Relaxed structures from a DFT study of these cases:
- an O vacancy with added Cl near the interface of amorphous SiO2 on amorphous InGaZnO4 (model 2)
- an O vacancy near the interface of amorphous SiO2 on amorphous InGaZnO4 (model 2)

They can include metastable forms and reference structures, such as a clean host or a free molecule. Learned potentials proposed many of the starting structures, and made any amorphous part.

A periodic cell (ClGa20In20O149Si35Zn20, charge +1), relaxed in r2SCAN:
245
Lattice="11 0 0 0 11 0 0 0 26.7144" pbc="T T T"
In 10.987 9.034 0.043
In 8.412 5.805 0.088
Zn 9.028 1.162 0.223
O 6.993 1.466 0.154
O 3.523 9.042 0.151
O 7.251 3.967 0.537
Zn 10.733 3.518 0.596
O 6.708 6.914 0.737
Zn 5.887 0.179 0.942
O 6.782 9.488 0.89
O 9.738 10.543 0.983
Ga 2.541 10.512 1.088
Zn 2.655 7.555 1.223
O 9.72 7.799 1.267
Zn 2.365 2.542 1.696
O 3.946 6.23 1.679
O 4.225 0.056 1.771
O 9.556 2.414 1.797
O 1.433 9.171 1.801
O 1.031 4.074 1.998
O 1.621 0.845 2.144
O 9.087 5.327 2.094
In 8.477 9.224 2.238
Zn 10.703 6.562 2.332
Zn 10.566 0.714 2.428
In 7.892 3.436 2.567
In 5.71 6.656 2.571
O 1.473 6.83 2.944
O 3.508 3.305 2.983
In 2.819 5.23 3.161
O 6.604 2.001 3.352
O 7.458 7.638 3.44
Ga 4.558 10.252 3.428
O 8.931 10.799 3.529
O 6.747 5.064 3.623
Ga 1.626 8.592 3.619
O 3.533 8.744 3.693
O 6.354 10.176 3.742
In 0.043 3.59 3.752
Ga 8.485 5.988 3.817
Zn 4.815 2.375 3.997
Zn 1.917 0.827 4.226
O 0.158 1.63 4.25
Ga 7.357 0.652 4.397
O 9.145 4.071 4.399
O 4.423 6.239 4.41
O 10.043 6.758 4.426
O 3.851 0.609 4.466
O 0.913 10.009 4.606
Zn 10.085 0.087 5.126
O 1.528 4.631 5.068
Zn 6.873 8.679 5.088
Ga 5.731 5.135 5.297
Ga 3.709 7.699 5.441
O 1.788 7.78 5.536
O 8.616 1.319 5.634
O 4.587 3.624 5.601
O 5.018 8.995 5.961
Ga 2.772 3.62 6.11
In 0.262 6.329 6.062
O 6.646 6.727 6.104
O 8.268 9.566 6.115
O 6.155 0.948 6.194
O 2.372 1.801 6.258
In 9.009 3.214 6.379
O 7.051 4.226 6.385
Ga 1.073 9.468 6.448
In 4.286 0.05 6.476
O 10.971 10.959 6.914
O 3.957 6.665 7.036
O 9.552 5.291 7.121
Zn 6.102 2.683 7.156
Zn 7.824 0.363 7.262
Ga 7.741 5.796 7.284
O 2.672 9.872 7.257
Ga 0.891 1.471 7.352
O 10.844 2.974 7.414
O 10.845 8.322 7.444
Zn 5.563 7.731 7.461
Ga 9.03 8.834 7.577
O 2.796 4.106 7.881
O 8.006 2.241 8.122
O 1.045 6.106 8.131
Ga 2.944 5.942 8.361
O 8.194 7.385 8.358
Zn 10.914 4.539 8.531
O 4.453 0.558 8.555
O 8.317 10.098 8.8
Zn 3.35 2.503 8.86
O 5.376 3.062 8.912
O 1.711 1.392 9.02
O 7.184 5.239 9.035
O 5.383 8.639 9.071
In 3.537 9.666 9.142
Ga 0.619 7.787 9.211
O 2.536 7.694 9.575
Ga 8.6 2.639 9.79
Ga 5.654 4.645 9.791
O 4.139 5.702 9.836
Ga 8.693 6.156 9.806
O 0.434 9.539 10.05
Zn 9.758 10.524 10.044
O 9.972 1.458 10.141
O 9.395 4.345 10.213
O 10.295 7.036 10.247
In 5.395 1.297 10.292
In 7.004 8.889 10.288
Ga 0.721 1.832 10.444
Cl 1.203 4.066 10.735
O 3.764 2.482 10.857
O 3.437 10.491 11.031
O 7.356 2.084 11.086
O 7.827 7.027 11.202
Ga 3.666 7.068 11.155
O 6.053 10.571 11.281
O 8.667 9.679 11.549
O 5.728 4.566 11.741
In 1.54 10.031 11.733
Ga 3.777 3.936 11.888
O 5.287 7.848 11.88
Zn 10.21 4.712 12.041
O 0.962 1.085 12.065
In 9.615 7.933 12.27
O 2.673 8.214 12.32
O 3.199 5.664 12.354
In 7.51 0.286 12.534
Zn 7.027 3.323 12.635
In 4.378 9.65 12.743
In 6.616 6.39 12.789
O 10.739 6.317 12.894
Zn 1.407 7.075 13.246
O 0.317 9.053 13.339
O 8.22 4.68 13.392
O 6.143 1.892 13.507
O 3.029 3.352 13.481
O 10.448 3.453 13.645
O 8.963 0.748 13.802
In 1.189 2.172 13.768
O 8.116 7.551 13.846
O 2.464 10.513 13.772
O 5.682 10.51 14.121
In 3.416 5.143 14.431
O 5.333 6.197 14.481
Si 1.159 9.899 14.49
Si 9.244 4.069 14.582
Si 5.625 1.012 14.774
O 0.183 0.12 14.948
Si 9.544 0.023 15.095
O 2.107 6.561 15.154
O 4.165 1.46 15.31
O 8.973 9.525 15.265
O 8.287 3.05 15.394
Si 8.181 8.131 15.36
O 1.7 2.592 15.648
O 4.051 8.225 15.613
O 9.86 5.027 15.748
Si 5.34 7.245 15.76
O 1.488 9.006 15.789
O 6.628 8.178 15.856
O 6.627 1.161 16.05
Si 2.538 7.831 16.103
Si 3.196 2.429 16.151
O 3.937 3.983 16.212
O 9.216 0.818 16.455
Si 8.01 1.883 16.486
O 8.928 7.271 16.486
O 5.11 6.239 17.009
Si 9.417 5.86 17.081
Si 4.678 4.759 17.493
O 3.111 1.957 17.672
O 2.588 7.573 17.674
O 5.936 3.896 17.923
O 8.231 5.108 17.885
O 8.022 2.466 17.988
O 10.572 6.173 18.166
O 0.717 0.804 18.419
Si 7.436 3.861 18.537
O 3.624 4.852 18.68
Si 1.982 1.792 18.807
O 1.374 3.215 19.267
Si 2.583 7.945 19.254
O 9.849 9.787 19.262
O 3.003 9.477 19.519
Si 10.832 0.065 19.578
Si 10.852 6.565 19.729
O 1.121 7.557 19.79
O 2.866 1.111 19.983
O 7.419 3.898 20.144
O 3.637 7.048 20.067
Si 3.79 5.455 20.189
O 9.9 1.148 20.364
O 9.669 7.436 20.43
O 0.123 5.172 20.527
Si 9.268 8.999 20.607
O 0.944 10.526 20.64
Si 2.542 10.64 20.561
Si 1.245 4.004 20.678
O 5.265 5.224 20.724
O 7.676 9.059 20.962
O 2.649 4.732 21.062
Si 6.509 4.453 21.377
Si 9.37 0.599 21.806
O 0.96 2.867 21.789
O 9.801 9.986 21.84
O 7.747 0.548 21.898
O 3.166 10.545 22.018
O 5.892 3.238 22.243
Si 7.213 10.022 22.219
O 7.331 5.492 22.264
O 5.621 9.888 22.308
O 10.019 1.519 22.959
Si 4.394 10.633 23.039
Si 0.444 2.267 23.189
O 4.899 1.114 23.421
O 9.61 4.991 23.403
O 8.817 7.416 23.364
Si 8.257 5.894 23.524
Si 5.327 2.647 23.618
O 7.814 9.736 23.707
O 1.377 1.22 24.024
O 3.969 3.386 24.177
O 0.465 3.483 24.238
O 0.933 6.013 24.272
Si 8.859 8.683 24.373
O 3.885 9.931 24.392
Si 10.771 4.901 24.496
O 6.48 2.853 24.753
O 3.203 7.359 24.797
O 10.295 9.2 24.826
O 7.556 5.654 24.931
Si 2.047 6.38 25.385
O 5.574 8.314 25.441
Si 3.994 8.661 25.371
Si 1.212 1.269 25.65
Si 3.471 3.536 25.706
O 8.157 8.197 25.785
O 2.748 4.966 25.909
O 10.234 4.92 26.05
O 10.795 1.833 26.203
O 2.393 2.364 26.244
O 1.535 10.807 26.253
Si 6.378 2.929 26.372
Si 6.73 8.255 26.534
O 1.29 7.151 26.59
O 4.768 3.193 26.666

A periodic cell (ClGa20In20O149Si35Zn20, charge +1), relaxed in HSE06:
245
Lattice="11 0 0 0 11 0 0 0 26.7144" pbc="T T T"
In 8.363 5.724 0.037
In 10.998 9.059 0.039
O 6.973 1.433 0.139
O 3.534 9.068 0.12
Zn 9.023 1.17 0.209
O 7.236 3.923 0.525
Zn 10.735 3.526 0.579
O 6.724 6.885 0.715
Zn 5.88 0.114 0.895
O 6.817 9.453 0.888
O 9.752 10.569 0.979
Ga 2.551 10.53 1.09
Zn 2.681 7.583 1.208
O 9.775 7.868 1.292
Zn 2.377 2.556 1.698
O 3.983 6.272 1.678
O 4.24 0.048 1.772
O 9.546 2.426 1.772
O 1.467 9.182 1.801
O 1.031 4.077 1.98
O 9.081 5.343 2.036
O 1.646 0.859 2.15
In 8.516 9.245 2.235
Zn 10.741 6.574 2.281
Zn 10.577 0.735 2.417
In 7.909 3.447 2.567
In 5.746 6.67 2.563
O 1.51 6.839 2.943
O 3.536 3.341 2.954
In 2.865 5.257 3.136
O 6.627 2.041 3.378
O 7.48 7.663 3.414
Ga 4.572 10.289 3.444
O 8.93 10.809 3.538
O 6.778 5.091 3.613
Ga 1.658 8.612 3.621
In 0.058 3.587 3.723
O 3.559 8.778 3.703
Ga 8.51 6.008 3.763
O 6.361 10.214 3.768
Zn 4.824 2.405 3.994
O 0.156 1.642 4.222
Zn 1.913 0.826 4.253
O 10.078 6.772 4.338
Ga 7.374 0.685 4.404
O 9.174 4.081 4.36
O 4.461 6.266 4.387
O 3.862 0.634 4.494
O 0.917 10.015 4.616
O 1.558 4.619 5.017
Zn 10.088 0.112 5.131
Zn 6.924 8.712 5.08
Ga 5.763 5.168 5.294
Ga 3.746 7.723 5.425
O 1.821 7.817 5.509
O 8.624 1.362 5.644
O 4.601 3.664 5.578
In 0.34 6.31 5.9
O 5.047 9.016 5.964
Ga 2.796 3.627 6.091
O 6.704 6.762 6.066
O 6.166 0.967 6.227
O 2.325 1.84 6.245
O 8.296 9.59 6.162
In 9.022 3.256 6.379
O 7.07 4.256 6.39
In 4.325 0.035 6.485
Ga 1.075 9.497 6.466
O 10.991 0.012 6.905
O 9.575 5.34 6.964
O 4.053 6.663 6.992
Zn 6.144 2.71 7.177
O 2.691 9.873 7.25
Zn 7.847 0.381 7.279
Ga 7.799 5.855 7.254
Ga 0.86 1.543 7.364
Zn 5.627 7.753 7.443
O 10.82 3.052 7.49
O 10.861 8.416 7.543
Ga 9.024 8.844 7.637
O 1.215 6.169 7.848
O 2.851 4.081 7.869
O 8.022 2.246 8.154
Ga 3.021 5.923 8.279
Zn 10.958 4.747 8.434
O 8.198 7.391 8.394
O 4.428 0.542 8.567
Zn 3.32 2.471 8.87
O 5.383 3.044 8.933
O 8.265 10.082 8.858
O 1.666 1.363 9.031
O 7.133 5.28 8.975
O 5.362 8.628 9.066
In 3.532 9.633 9.125
Ga 0.575 7.615 9.169
O 2.47 7.691 9.598
O 10.44 6.249 9.718
Ga 5.644 4.64 9.776
O 4.139 5.716 9.803
Ga 8.556 2.542 9.864
Ga 8.625 6.005 9.861
O 9.947 1.363 10.16
Zn 9.639 10.463 10.175
In 5.383 1.282 10.274
In 6.93 8.862 10.333
Ga 0.684 1.785 10.468
O 0.024 9.054 10.459
O 8.962 4.203 10.607
Cl 1.085 3.981 10.783
O 3.755 2.458 10.86
O 3.268 10.411 10.997
O 7.285 1.929 11.121
Ga 3.634 7.039 11.147
O 7.93 7.048 11.227
O 5.902 10.534 11.31
O 5.732 4.559 11.721
O 8.487 9.69 11.656
In 1.443 9.913 11.763
Ga 3.764 3.898 11.897
O 5.29 7.808 11.852
O 0.912 1.007 12.086
Zn 10.102 4.699 12.112
O 3.194 5.622 12.327
In 9.557 8.065 12.399
O 2.679 8.172 12.362
In 7.347 0.253 12.626
Zn 7.051 3.303 12.578
O 10.716 6.412 12.655
In 4.312 9.647 12.702
In 6.624 6.368 12.782
Zn 1.351 7.078 13.278
O 0.299 9.01 13.444
O 2.995 3.354 13.49
O 8.149 4.644 13.514
O 6.121 1.937 13.566
In 1.152 2.169 13.745
O 10.409 3.447 13.698
O 2.425 10.481 13.785
O 8.87 0.641 13.859
O 8.091 7.506 13.9
O 5.611 10.541 14.092
In 3.405 5.153 14.411
O 5.305 6.214 14.463
Si 1.143 9.903 14.555
Si 9.199 4.019 14.652
Si 5.573 1.028 14.793
O 0.135 0.1 14.987
O 2.083 6.564 15.138
Si 9.5 10.956 15.142
O 4.115 1.467 15.318
O 9.005 9.429 15.313
Si 8.143 8.082 15.418
O 8.31 2.973 15.486
O 1.655 2.575 15.626
O 4.025 8.208 15.634
O 9.836 5.008 15.779
Si 5.314 7.236 15.76
O 6.585 8.19 15.865
O 1.488 9.015 15.85
O 6.569 1.118 16.075
Si 3.144 2.442 16.142
Si 2.518 7.815 16.117
O 3.888 3.994 16.206
O 9.14 0.705 16.517
Si 7.963 1.796 16.538
O 8.821 7.197 16.559
O 5.109 6.215 16.995
Si 9.388 5.807 17.127
Si 4.665 4.741 17.484
O 3.072 1.976 17.661
O 2.569 7.513 17.677
O 5.924 3.87 17.885
O 8.253 5.003 17.936
O 7.949 2.365 18.042
O 10.552 6.159 18.184
O 0.7 0.805 18.418
Si 7.399 3.786 18.552
O 3.641 4.841 18.692
Si 1.964 1.788 18.806
Si 2.572 7.922 19.247
O 1.364 3.208 19.279
O 9.845 9.783 19.256
O 2.991 9.457 19.483
Si 10.827 0.057 19.574
Si 10.845 6.556 19.739
O 1.114 7.542 19.791
O 2.864 1.09 19.956
O 3.629 7.041 20.069
O 7.358 3.839 20.151
Si 3.789 5.451 20.196
O 9.902 1.139 20.364
O 9.671 7.437 20.433
O 0.12 5.166 20.536
Si 2.542 10.619 20.53
Si 9.271 8.998 20.6
O 0.947 10.511 20.62
Si 1.241 4.001 20.684
O 5.254 5.236 20.751
O 7.682 9.059 20.952
O 2.643 4.73 21.06
Si 6.491 4.441 21.383
Si 9.375 0.593 21.803
O 0.962 2.866 21.794
O 9.805 9.983 21.829
O 7.757 0.541 21.901
O 3.181 10.514 21.977
O 7.357 5.476 22.227
Si 7.229 10.014 22.214
O 5.873 3.241 22.256
O 5.638 9.885 22.293
O 10.023 1.515 22.952
Si 4.398 10.616 23.007
Si 0.442 2.266 23.189
O 8.82 7.406 23.35
O 4.875 1.102 23.393
O 9.627 5 23.385
Si 8.266 5.884 23.493
Si 5.307 2.628 23.614
O 7.828 9.721 23.699
O 1.373 1.222 24.024
O 3.957 3.37 24.172
O 0.459 3.484 24.231
O 0.949 6.008 24.271
Si 8.869 8.665 24.365
O 3.897 9.905 24.354
Si 10.779 4.907 24.484
O 6.458 2.814 24.749
O 3.226 7.349 24.792
O 10.297 9.184 24.829
O 7.542 5.626 24.881
Si 2.063 6.381 25.38
O 5.589 8.319 25.446
Si 4.01 8.657 25.354
Si 1.21 1.279 25.647
Si 3.467 3.533 25.698
O 8.17 8.162 25.769
O 2.764 4.968 25.902
O 10.223 4.927 26.027
O 10.795 1.841 26.188
O 2.385 2.374 26.236
O 1.536 10.824 26.259
Si 6.358 2.888 26.365
Si 6.754 8.229 26.526
O 1.315 7.159 26.581
O 4.757 3.176 26.656

A periodic cell (ClGa20In20O149Si35Zn20, charge +1), relaxed in HSE06:
245
Lattice="11 0 0 0 11 0 0 0 26.7144" pbc="T T T"
In 8.349 5.697 0.039
In 10.99 9.047 0.046
O 6.955 1.419 0.135
O 3.543 9.046 0.115
Zn 9.01 1.159 0.192
O 7.224 3.909 0.54
Zn 10.722 3.513 0.605
O 6.718 6.869 0.718
Zn 5.867 0.093 0.883
O 6.809 9.437 0.886
O 9.74 10.561 0.969
Ga 2.555 10.515 1.063
Zn 2.681 7.561 1.198
O 9.78 7.872 1.325
Zn 2.357 2.574 1.702
O 3.971 6.25 1.7
O 4.231 0.028 1.768
O 9.518 2.402 1.755
O 1.475 9.172 1.784
O 1.002 4.072 2.02
O 9.066 5.343 2.045
O 1.631 0.856 2.105
In 8.508 9.249 2.241
Zn 10.727 6.549 2.294
Zn 10.557 0.75 2.403
In 7.917 3.44 2.586
In 5.738 6.663 2.565
O 1.497 6.828 2.939
O 3.486 3.33 3.014
In 2.854 5.263 3.182
O 6.617 2.052 3.404
O 7.46 7.663 3.418
Ga 4.569 10.271 3.443
O 8.933 10.828 3.529
O 6.773 5.091 3.624
Ga 1.652 8.588 3.598
O 3.549 8.761 3.704
In 0.099 3.607 3.816
Ga 8.497 6.013 3.769
O 6.36 10.216 3.755
Zn 4.816 2.409 4.017
Zn 1.927 0.772 4.138
O 0.205 1.636 4.235
Ga 7.368 0.683 4.413
O 9.18 4.069 4.366
O 4.453 6.266 4.409
O 10.054 6.765 4.378
O 3.848 0.627 4.469
O 0.933 9.996 4.582
Zn 10.094 0.123 5.119
O 1.553 4.645 5.09
Zn 6.889 8.71 5.077
Ga 5.768 5.177 5.305
Ga 3.733 7.725 5.436
O 1.805 7.789 5.536
O 4.601 3.685 5.621
O 8.624 1.353 5.651
O 5.023 9.03 5.962
Ga 2.807 3.648 6.115
In 0.21 6.41 6.055
O 6.686 6.753 6.097
O 8.272 9.592 6.121
O 6.153 0.98 6.225
O 2.485 1.829 6.353
In 9.023 3.257 6.386
O 7.077 4.254 6.378
Ga 1.102 9.464 6.429
In 4.285 0.093 6.491
O 0.009 10.951 6.878
O 4.006 6.684 7.024
O 9.594 5.297 7.056
Zn 6.149 2.72 7.187
Zn 7.834 0.401 7.277
Ga 0.948 1.426 7.329
O 10.893 2.924 7.293
Ga 7.8 5.824 7.27
O 2.68 9.901 7.27
Zn 5.609 7.768 7.445
O 10.839 8.35 7.43
Ga 9.023 8.851 7.58
O 2.667 4.171 7.904
O 1.094 6.216 8.083
O 8.029 2.297 8.151
Zn 0.546 4.386 8.248
Ga 2.981 6.069 8.372
O 8.232 7.385 8.356
O 4.449 0.568 8.581
O 8.313 10.11 8.799
Zn 3.339 2.52 8.86
O 5.334 3.1 8.907
O 1.673 1.455 9.034
O 7.165 5.279 8.996
O 5.395 8.656 9.065
In 3.558 9.674 9.148
Ga 0.582 7.806 9.221
O 2.531 7.72 9.586
Ga 5.658 4.677 9.786
O 4.139 5.73 9.838
Ga 8.687 6.114 9.842
Ga 8.562 2.674 9.852
O 0.406 9.548 10.063
Zn 9.728 10.543 10.071
O 9.934 1.478 10.166
In 5.369 1.306 10.31
O 10.269 7.044 10.256
In 7.002 8.908 10.283
Ga 0.675 1.856 10.464
O 9.118 4.346 10.507
Cl 1.064 4.106 10.682
O 3.746 2.501 10.856
O 3.397 10.472 11.034
O 7.293 2.041 11.102
O 7.781 7.049 11.194
Ga 3.626 7.071 11.182
O 6.017 10.562 11.281
O 8.633 9.682 11.555
O 5.717 4.577 11.739
In 1.509 10.036 11.741
Ga 3.763 3.94 11.895
O 5.231 7.849 11.9
O 0.954 1.101 12.072
Zn 10.073 4.705 12.176
O 3.17 5.65 12.348
In 9.572 7.933 12.264
O 2.627 8.211 12.335
In 7.454 0.27 12.554
Zn 7.014 3.323 12.64
In 4.336 9.647 12.738
In 6.567 6.413 12.777
O 10.688 6.336 12.912
Zn 1.351 7.09 13.276
O 0.283 9.065 13.332
O 6.146 1.887 13.544
O 3.001 3.361 13.481
O 8.196 4.617 13.511
O 10.424 3.392 13.709
In 1.181 2.161 13.786
O 8.072 7.528 13.84
O 2.417 10.52 13.775
O 8.88 0.637 13.87
O 5.629 10.507 14.105
In 3.393 5.139 14.432
O 5.297 6.196 14.475
Si 1.121 9.895 14.493
Si 9.227 3.984 14.665
Si 5.601 0.994 14.784
O 0.137 0.092 14.98
Si 9.506 10.934 15.146
O 2.094 6.55 15.153
O 4.147 1.462 15.309
O 9.018 9.409 15.319
Si 8.152 8.061 15.37
O 8.303 2.956 15.488
O 4.029 8.214 15.623
O 1.696 2.575 15.656
O 9.88 4.942 15.808
Si 5.315 7.236 15.758
O 6.598 8.174 15.844
O 1.467 8.985 15.774
O 6.583 1.094 16.076
Si 2.518 7.819 16.1
Si 3.188 2.426 16.159
O 3.923 3.98 16.214
O 9.153 0.691 16.52
Si 7.971 1.778 16.544
O 8.819 7.139 16.49
O 5.105 6.226 17.003
Si 9.411 5.786 17.116
Si 4.685 4.745 17.487
O 3.114 1.953 17.677
O 2.563 7.559 17.668
O 5.95 3.886 17.891
O 7.953 2.351 18.047
O 8.292 4.989 17.959
O 10.564 6.191 18.168
O 0.724 0.803 18.424
Si 7.421 3.779 18.56
O 3.651 4.835 18.688
Si 1.99 1.785 18.812
Si 2.582 7.934 19.244
O 1.387 3.207 19.275
O 9.861 9.785 19.257
O 3.002 9.466 19.497
Si 10.841 0.059 19.576
Si 10.855 6.563 19.729
O 1.13 7.542 19.797
O 2.876 1.096 19.979
O 3.647 7.045 20.047
O 7.367 3.825 20.16
Si 3.796 5.455 20.188
O 9.91 1.14 20.362
O 9.684 7.44 20.434
O 0.122 5.164 20.515
Si 2.55 10.623 20.546
Si 9.282 9 20.599
O 0.954 10.517 20.632
Si 1.249 4.007 20.675
O 5.259 5.231 20.746
O 7.693 9.06 20.951
O 2.645 4.746 21.055
Si 6.493 4.434 21.382
Si 9.384 0.593 21.802
O 0.967 2.879 21.792
O 9.812 9.984 21.832
O 7.766 0.539 21.907
O 3.184 10.512 21.994
O 7.354 5.471 22.228
Si 7.239 10.011 22.215
O 5.87 3.239 22.26
O 5.647 9.886 22.291
O 10.031 1.518 22.949
Si 4.409 10.613 23.013
Si 0.449 2.27 23.185
O 4.884 1.098 23.404
O 9.616 4.981 23.398
O 8.822 7.393 23.356
Si 8.26 5.874 23.497
Si 5.306 2.627 23.62
O 7.832 9.709 23.701
O 1.379 1.226 24.02
O 3.952 3.364 24.175
O 0.463 3.48 24.236
O 0.934 6.003 24.274
Si 8.871 8.652 24.37
O 3.916 9.898 24.36
Si 10.77 4.896 24.495
O 6.452 2.82 24.758
O 3.218 7.341 24.78
O 10.299 9.17 24.833
O 7.53 5.619 24.883
Si 4.016 8.639 25.347
Si 2.056 6.376 25.374
O 5.592 8.288 25.44
Si 1.207 1.276 25.643
Si 3.459 3.529 25.7
O 8.175 8.148 25.777
O 2.76 4.967 25.901
O 10.217 4.912 26.039
O 10.793 1.834 26.191
O 2.376 2.375 26.243
O 1.541 10.815 26.239
Si 6.346 2.88 26.374
Si 6.754 8.211 26.526
O 1.311 7.152 26.577
O 4.745 3.173 26.665
